Relaxed surfaces of CsTlTe2 (I4/mcm)

Miller indices refer to the conventional cell with roughly a = 9.1 Å, c = 7.7 Å. A slab's termination, or an adsorbate's site, needn't be the most stable one. Unless it was free, the lattice is the bulk crystal's, which may come from another functional.

A (314) slab (14 Cs, 28 Te and 14 Tl atoms), relaxed in r2SCAN+rVV10 with the first 22 atoms held:
56
Lattice="7.4759 0 0 3.5835 26.542 0 0 0 27.5055" pbc="T T F"
Te 1.128 3.203 11.908
Te 3.005 7.593 11.879
Cs 4.865 4.203 12.163
Cs 2.919 17.474 12.163
Te 4.78 14.083 12.448
Te 6.657 18.473 12.418
Tl 2.101 0.682 12.958
Tl 7.63 13.953 12.958
Te 4.951 0.552 13.468
Te 6.657 22.704 13.498
Cs 4.865 10.433 13.753
Cs 10.395 23.704 13.753
Te 6.726 7.042 14.037
Te 8.603 11.432 14.008
Tl 2.101 6.912 14.547
Tl 7.63 20.183 14.547
Te 8.603 15.663 15.087
Te 3.005 20.053 15.057
Cs 6.812 3.392 15.342
Cs 4.865 16.663 15.342
Te 1.196 0.001 15.627
Te 3.074 4.391 15.597
Tl 3.903 20.443 8.093
Te 6.039 3.216 8.344
Te 4.581 17.279 8.501
Cs 2.518 5.165 8.681
Cs 8.259 18.366 8.734
Te 6.589 21.706 8.754
Te 6.363 6.07 9.194
Te 6.383 9.3 9.587
Tl 7.395 1.479 10.02
Tl 5.775 15.514 10.207
Cs 2.539 11.244 10.317
Te 8.512 14.692 10.287
Cs 8.392 24.384 10.328
Te 4.669 25.574 10.754
Te 10.259 21.091 11.022
Tl 5.599 20.976 11.314
Tl 7.664 7.804 11.478
Tl 7.597 26.333 16.027
Tl 2.186 13.161 16.192
Te 5.002 13.045 16.484
Te 3.115 8.563 16.752
Cs 6.869 9.753 17.177
Te 6.749 19.444 17.218
Cs 5.246 22.892 17.189
Tl 9.486 18.622 17.299
Tl 4.283 6.115 17.485
Te 8.878 24.836 17.918
Te 5.314 1.524 18.311
Cs 1.683 2.429 18.825
Te 8.671 12.43 18.752
Cs 7.002 15.77 18.771
Te 3.204 16.857 19.004
Te 5.638 4.378 19.162
Tl 3.881 13.694 19.412

A (103) slab (20 Cs, 40 Te and 20 Tl atoms), relaxed in r2SCAN+rVV10 with the first 24 atoms held:
80
Lattice="9.0928 0 0 0 28.325 0 0 0 28.6247" pbc="T T F"
Te 6.09 9.216 12.891
Te 1.544 23.379 12.891
Tl 0 2.837 13.088
Cs 4.546 2.837 13.088
Cs 0 17 13.088
Tl 4.546 17 13.088
Te 1.544 10.621 13.284
Te 6.09 24.784 13.284
Te 7.549 13.594 14.116
Te 3.003 27.757 14.116
Cs 0 7.216 14.312
Tl 4.546 7.216 14.312
Tl 0 21.378 14.312
Cs 4.546 21.378 14.312
Te 7.549 0.837 14.509
Te 3.003 15 14.509
Te 1.544 3.81 15.34
Te 6.09 17.973 15.34
Tl 0 11.594 15.537
Cs 4.546 11.594 15.537
Cs 0 25.757 15.537
Tl 4.546 25.757 15.537
Te 6.09 5.216 15.733
Te 1.544 19.378 15.733
Cs 4.808 13.792 8.003
Te 5.595 8.206 8.202
Te 0.884 21.941 8.168
Te 7.85 23.786 8.639
Te 3.279 10.378 8.812
Te 1.078 12.377 8.853
Cs 4.566 4.64 9.128
Cs 0.13 18.201 9.224
Tl 4.321 0.814 9.267
Te 3.963 26.15 9.316
Tl 8.037 2.565 9.507
Tl 5.385 18.783 9.882
Te 1.847 14.738 10.135
Cs 9.029 8.418 10.294
Cs 4.406 22.555 10.265
Tl 4.486 8.329 10.747
Te 1.691 1.913 10.847
Tl 8.98 22.371 10.842
Te 6.192 15.991 10.875
Cs 0.549 26.53 10.951
Te 6.783 0.402 11.652
Te 7.548 4.81 11.678
Tl 9.01 12.587 11.717
Te 2.951 19.004 11.736
Cs 4.479 12.616 11.849
Tl 4.611 26.797 11.963
Te 2.918 6.335 12.054
Te 7.462 20.327 12.089
Te 7.462 22.429 16.535
Te 2.918 8.097 16.571
Tl 4.611 15.959 16.662
Cs 4.479 1.815 16.776
Tl 9.01 1.844 16.908
Te 7.548 9.622 16.947
Te 2.951 23.752 16.888
Te 6.783 14.03 16.973
Cs 0.549 16.227 17.674
Te 6.192 26.765 17.749
Te 1.691 12.519 17.778
Tl 8.98 20.386 17.783
Tl 4.486 6.103 17.878
Cs 9.029 6.014 18.331
Cs 4.406 20.202 18.36
Te 1.847 28.019 18.49
Tl 5.385 23.973 18.742
Tl 8.037 11.866 19.118
Te 3.963 16.607 19.308
Tl 4.321 13.618 19.358
Cs 0.13 24.555 19.401
Cs 4.566 9.792 19.497
Te 1.078 2.055 19.772
Te 3.279 4.053 19.812
Te 7.85 18.971 19.986
Te 5.595 6.225 20.423
Te 0.884 20.815 20.457
Cs 4.808 0.639 20.622

A (103) slab (32 Cs, 64 Te and 32 Tl atoms), relaxed in r2SCAN+rVV10 with the first 24 atoms held:
128
Lattice="9.0928 0 0 0 28.325 0 0 0 35.9716" pbc="T T F"
Te 3.003 8.189 16.565
Te 7.549 22.351 16.565
Tl 0 1.81 16.761
Cs 4.546 1.81 16.761
Cs 0 15.973 16.761
Tl 4.546 15.973 16.761
Te 7.549 9.594 16.958
Te 3.003 23.756 16.958
Te 1.544 12.567 17.789
Te 6.09 26.73 17.789
Cs 0 6.188 17.986
Tl 4.546 6.188 17.986
Tl 0 20.351 17.986
Cs 4.546 20.351 17.986
Te 6.09 13.972 18.182
Te 1.544 28.135 18.182
Te 7.549 2.783 19.014
Te 3.003 16.946 19.014
Tl 0 10.567 19.21
Cs 4.546 10.567 19.21
Cs 0 24.729 19.21
Tl 4.546 24.729 19.21
Te 3.003 4.188 19.407
Te 7.549 18.351 19.407
Cs 6.531 12.188 8.072
Te 1.352 21.678 8.18
Te 5.908 8.19 8.318
Te 8.397 23.614 8.359
Tl 2.912 0.043 8.839
Te 3.435 10.232 8.866
Te 1.14 12.024 8.944
Cs 0.245 18.173 9.111
Cs 4.502 4.332 9.193
Tl 8.047 2.784 9.373
Tl 5.615 18.681 9.626
Cs 4.896 22.456 9.984
Te 2.761 25.431 10.135
Te 5.761 0.512 10.178
Te 1.673 14.416 10.181
Cs 0.122 8.375 10.406
Te 1.55 2.035 10.835
Te 6.435 15.851 10.806
Tl 0.081 22.276 10.766
Tl 4.764 8.286 10.855
Te 3.137 18.944 11.489
Cs 8.784 27.018 11.499
Te 7.493 4.956 11.646
Cs 4.703 12.608 11.754
Te 7.558 20.342 11.94
Tl 4.549 26.904 11.923
Te 3.051 6.392 12.071
Te 1.853 23.787 12.391
Tl 0.927 13.369 12.745
Tl 4.69 16.956 12.799
Cs 4.558 2.848 13.02
Tl 9.022 3.017 13.094
Te 6.228 9.314 13.06
Cs 0.121 17.229 13.102
Te 1.612 10.666 13.319
Te 6.088 24.827 13.256
Te 7.579 13.679 14.159
Cs 4.554 21.409 14.165
Te 2.948 27.785 14.16
Cs 0.03 7.183 14.28
Te 3.059 14.972 14.336
Tl 4.632 7.233 14.405
Tl 0.483 21.705 14.422
Te 7.568 0.9 14.479
Te 6.019 17.887 15.223
Te 1.554 3.834 15.351
Cs 9.085 25.764 15.434
Tl 4.527 25.793 15.535
Cs 4.542 11.613 15.566
Tl 9.038 11.576 15.576
Te 6.117 5.203 15.726
Te 1.633 19.265 15.893
Te 6.179 7.274 20.079
Te 1.571 21.336 20.246
Tl 9.074 0.746 20.436
Cs 9.089 14.926 20.405
Tl 4.491 14.963 20.395
Cs 4.539 0.775 20.538
Te 6.101 22.706 20.621
Te 1.472 8.652 20.749
Tl 5.029 4.835 21.549
Te 3.022 25.639 21.493
Te 7.605 11.567 21.635
Tl 0.085 19.306 21.566
Cs 4.576 19.357 21.692
Cs 0.008 5.13 21.806
Te 3.033 12.86 21.812
Te 7.494 27.08 21.812
Te 1.542 1.713 22.715
Te 6.158 15.873 22.652
Cs 4.668 9.31 22.87
Te 1.682 17.225 22.912
Tl 4.476 23.522 22.878
Cs 0.011 23.691 22.951
Tl 0.144 9.584 23.172
Tl 5.474 13.17 23.226
Te 6.399 2.753 23.58
Te 7.597 20.147 23.9
Te 3.012 6.197 24.031
Tl 0.002 27.96 24.049
Cs 0.156 13.932 24.218
Te 2.947 21.584 24.326
Te 7.684 7.595 24.482
Cs 4.238 27.847 24.473
Tl 0.217 18.253 25.116
Te 6.096 24.505 25.136
Tl 4.627 4.264 25.206
Te 1.889 10.688 25.166
Cs 4.668 18.165 25.565
Te 7.307 1.108 25.837
Te 6.219 12.124 25.791
Te 1.215 26.028 25.794
Cs 0.35 4.083 25.988
Tl 1.069 7.858 26.346
Tl 3.501 23.755 26.598
Cs 9.048 22.207 26.779
Cs 4.791 8.366 26.861
Te 5.686 14.515 27.028
Te 7.981 16.308 27.105
Tl 7.458 26.497 27.132
Te 3.851 2.925 27.613
Te 1.362 18.349 27.654
Te 5.899 4.861 27.792
Cs 1.984 14.352 27.899
